Relaxed structures: R-3m RbTbS2(10-14) on Fm-3m Mg2Si(110)

3 cells of RbTbS2(10-14) on 4 of Mg2Si(110), with [20-2-1] along [1-10]; the film is strained by +3.8% and +0.0% in the plane and −0.4% along its normal. The learned potential PET-MAD placed the film on the substrate, for up to three pairs of terminations. DFT then relaxed up to 6 Å on each side of the interface, with the rest of the substrate held and the rest of the film rigid, and the same atoms of each slab alone.

The interface (80 Mg, 21 Rb, 42 S, 40 Si and 21 Tb atoms), relaxed in r2SCAN+rVV10:
204
Lattice="8.9404 0 0 0 12.6436 0 0 0 56" pbc="T T F"
Si 2.233 3.16 7.551
Si 6.704 3.16 7.551
Si 2.233 9.482 7.551
Si 6.704 9.482 7.551
Mg -0.001 1.705 7.666
Mg 4.47 1.705 7.666
Mg -0.001 4.61 7.671
Mg 4.47 4.61 7.671
Mg -0.001 8.026 7.666
Mg 4.47 8.026 7.666
Mg -0.001 10.932 7.671
Mg 4.47 10.932 7.671
Si 0.001 0.001 9.767
Si 4.472 0.001 9.767
Mg 2.236 1.607 9.788
Mg 6.706 1.607 9.788
Mg 2.237 4.716 9.79
Mg 6.707 4.716 9.79
Si 0.001 6.322 9.767
Si 4.472 6.322 9.767
Mg 2.236 7.928 9.788
Mg 6.706 7.928 9.788
Mg 2.237 11.038 9.79
Mg 6.707 11.038 9.79
Mg 0 1.58 12.041
Mg 4.47 1.58 12.041
Si 2.235 3.161 12.041
Si 6.705 3.161 12.041
Mg 0 4.741 12.041
Mg 4.47 4.741 12.041
Mg 0 7.902 12.041
Mg 4.47 7.902 12.041
Si 2.235 9.483 12.041
Si 6.705 9.483 12.041
Mg 0 11.063 12.041
Mg 4.47 11.063 12.041
Si 0 0 14.276
Si 4.47 0 14.276
Mg 2.235 1.58 14.276
Mg 6.705 1.58 14.276
Mg 2.235 4.741 14.276
Mg 6.705 4.741 14.276
Si 0 6.322 14.276
Si 4.47 6.322 14.276
Mg 2.235 7.902 14.276
Mg 6.705 7.902 14.276
Mg 2.235 11.063 14.276
Mg 6.705 11.063 14.276
Mg 0 1.58 16.511
Mg 4.47 1.58 16.511
Si 2.235 3.161 16.511
Si 6.705 3.161 16.511
Mg 0 4.741 16.511
Mg 4.47 4.741 16.511
Mg 0 7.902 16.511
Mg 4.47 7.902 16.511
Si 2.235 9.483 16.511
Si 6.705 9.483 16.511
Mg 0 11.063 16.511
Mg 4.47 11.063 16.511
Si 0 0 18.746
Si 4.47 0 18.746
Mg 2.235 1.58 18.746
Mg 6.705 1.58 18.746
Mg 2.235 4.741 18.746
Mg 6.705 4.741 18.746
Si 0 6.322 18.746
Si 4.47 6.322 18.746
Mg 2.235 7.902 18.746
Mg 6.705 7.902 18.746
Mg 2.235 11.063 18.746
Mg 6.705 11.063 18.746
Mg 0 1.58 20.981
Mg 4.47 1.58 20.981
Si 2.235 3.161 20.981
Si 6.705 3.161 20.981
Mg 0 4.741 20.981
Mg 4.47 4.741 20.981
Mg 0 7.902 20.981
Mg 4.47 7.902 20.981
Si 2.235 9.483 20.981
Si 6.705 9.483 20.981
Mg 0 11.063 20.981
Mg 4.47 11.063 20.981
Mg 2.22 1.528 23.17
Mg 6.709 1.541 23.174
Mg 2.22 4.794 23.17
Mg 6.709 4.781 23.175
Si 4.468 6.362 23.187
Si 8.933 6.379 23.178
Si 4.468 12.603 23.187
Si 8.933 12.586 23.178
Mg 2.234 7.921 23.264
Mg 6.698 7.925 23.27
Mg 2.234 11.045 23.264
Mg 6.698 11.04 23.27
Mg 4.469 1.623 25.313
Mg 8.917 1.558 25.341
Si 2.204 3.161 25.339
Mg 4.468 4.7 25.313
Mg 8.918 4.763 25.342
Si 6.713 3.161 25.369
Mg 0.001 7.898 25.53
Mg 4.458 7.878 25.519
Mg 0 11.068 25.53
Mg 4.458 11.087 25.519
Si 2.246 9.483 25.701
Si 6.68 9.483 25.717
Si 4.438 0.211 27.53
Mg 2.185 1.595 27.474
Mg 2.187 4.725 27.479
Si 4.438 6.111 27.531
Si 0.004 0.098 27.56
Mg 6.722 1.663 27.612
Mg 6.723 4.66 27.612
Si 0.004 6.224 27.559
Mg 2.264 7.638 27.857
Mg 6.665 7.624 27.859
Mg 2.264 11.327 27.857
Mg 6.664 11.342 27.859
S 6.351 3.162 29.774
Tb 4.499 0.946 30.291
Tb 4.5 5.38 30.292
Rb 0.046 9.484 30.282
S 2.68 3.164 30.426
S 6.369 7.512 30.393
S 6.369 11.458 30.393
Rb 0 1.074 30.608
Rb 0 5.252 30.608
S 2.622 7.481 30.634
S 2.622 11.489 30.634
Tb 4.553 9.485 30.664
S 4.52 1.056 33.106
S 4.521 5.271 33.107
Tb 2.718 3.164 33.326
Rb 7.13 3.162 33.295
S 4.502 9.485 33.288
Tb 2.651 7.36 33.394
Tb 2.651 11.611 33.394
Rb 7.156 7.385 33.459
Rb 7.156 11.584 33.459
S 0.848 1.077 33.638
S 0.848 5.249 33.638
S 0.821 9.484 33.615
S 2.723 3.168 36.15
S 2.723 7.383 36.15
S 2.723 11.597 36.15
Tb 0.876 1.049 36.369
Rb 5.343 1.054 36.371
Tb 0.876 5.264 36.369
Rb 5.343 5.268 36.371
Tb 0.876 9.478 36.369
Rb 5.343 9.482 36.371
S 7.966 3.151 36.592
S 7.966 7.365 36.592
S 7.966 11.58 36.592
S 0.877 1.061 39.131
S 0.877 5.275 39.131
S 0.877 9.49 39.131
Rb 3.497 3.161 39.353
Tb 7.971 3.157 39.351
Rb 3.497 7.375 39.353
Tb 7.971 7.371 39.351
Rb 3.497 11.59 39.353
Tb 7.971 11.586 39.351
S 6.12 1.044 39.573
S 6.12 5.258 39.573
S 6.12 9.472 39.573
S 7.972 3.168 42.113
S 7.972 7.383 42.113
S 7.972 11.597 42.113
Tb 6.125 1.049 42.333
Rb 1.651 1.054 42.335
Rb 1.651 5.268 42.335
Tb 6.125 5.264 42.333
Rb 1.651 9.482 42.335
Tb 6.125 9.478 42.333
S 4.274 3.151 42.556
S 4.274 7.365 42.556
S 4.274 11.58 42.556
S 6.155 1.048 45.107
S 6.155 5.262 45.107
S 6.155 9.477 45.107
Tb 4.343 3.151 45.32
Rb 8.732 3.156 45.321
Tb 4.343 7.365 45.32
Rb 8.732 7.37 45.321
Tb 4.343 11.58 45.32
Rb 8.732 11.585 45.321
S 2.456 1.046 45.431
S 2.456 5.261 45.431
S 2.456 9.475 45.431
Tb 2.345 1.046 48.05
S 4.242 3.154 48.059
Tb 2.345 5.261 48.05
S 4.242 7.368 48.059
Tb 2.345 9.475 48.05
S 4.242 11.583 48.059
Rb 6.878 1.046 48.503
S 0.662 3.153 48.47
Rb 6.878 5.261 48.503
S 0.662 7.367 48.47
Rb 6.878 9.476 48.503
S 0.662 11.582 48.47

The strained slab of R-3m RbTbS2(10-14) alone (21 Rb, 42 S and 21 Tb atoms), relaxed in r2SCAN+rVV10:
84
Lattice="8.9404 0 0 0 12.6436 0 0 0 32" pbc="T T F"
Rb 0.109 1.06 6.848
Rb 0.109 5.274 6.848
Rb 0.109 9.489 6.848
S 6.325 3.166 6.88
S 6.325 7.38 6.88
S 6.325 11.595 6.88
Tb 4.641 1.058 7.303
S 2.746 3.164 7.295
Tb 4.641 5.272 7.303
S 2.746 7.379 7.295
Tb 4.641 9.486 7.303
S 2.746 11.593 7.295
S 4.528 1.058 9.924
S 4.528 5.272 9.924
S 4.528 9.486 9.924
Tb 2.643 3.163 10.034
Rb 7.194 3.165 10.032
Tb 2.643 7.378 10.034
Rb 7.194 7.38 10.032
Tb 2.643 11.592 10.034
Rb 7.194 11.594 10.032
S 0.829 1.057 10.246
S 0.829 5.272 10.246
S 0.829 9.486 10.246
S 2.709 3.169 12.798
S 2.709 7.384 12.798
S 2.709 11.598 12.798
Tb 0.862 1.05 13.018
Rb 5.329 1.055 13.02
Tb 0.862 5.265 13.018
Rb 5.329 5.269 13.02
Tb 0.862 9.479 13.018
Rb 5.329 9.484 13.02
S 7.951 3.152 13.24
S 7.951 7.366 13.24
S 7.951 11.581 13.24
S 0.863 1.062 15.78
S 0.863 5.277 15.78
S 0.863 9.491 15.78
Rb 3.483 3.162 16.002
Tb 7.956 3.158 16
Rb 3.483 7.376 16.002
Tb 7.956 7.372 16
Rb 3.483 11.591 16.002
Tb 7.956 11.587 16
S 6.105 1.045 16.222
S 6.105 5.259 16.222
S 6.105 9.474 16.222
S 7.957 3.169 18.762
S 7.957 7.384 18.762
S 7.957 11.598 18.762
Rb 1.637 1.055 18.984
Tb 6.11 1.05 18.982
Rb 1.637 5.269 18.984
Tb 6.11 5.265 18.982
Rb 1.637 9.484 18.984
Tb 6.11 9.479 18.982
S 4.259 3.152 19.204
S 4.259 7.366 19.204
S 4.259 11.581 19.204
S 6.14 1.049 21.755
S 6.14 5.263 21.755
S 6.14 9.478 21.755
Tb 4.329 3.152 21.968
Rb 8.717 3.157 21.97
Tb 4.329 7.366 21.968
Rb 8.717 7.371 21.97
Tb 4.329 11.581 21.968
Rb 8.717 11.586 21.97
S 2.441 1.047 22.08
S 2.441 5.262 22.08
S 2.441 9.476 22.08
Tb 2.331 1.047 24.699
S 4.227 3.155 24.708
Tb 2.331 5.262 24.699
S 4.227 7.369 24.708
Tb 2.331 9.476 24.699
S 4.227 11.584 24.708
S 0.647 3.154 25.119
S 0.647 7.369 25.119
S 0.647 11.583 25.119
Rb 6.864 1.048 25.152
Rb 6.864 5.262 25.152
Rb 6.864 9.477 25.152
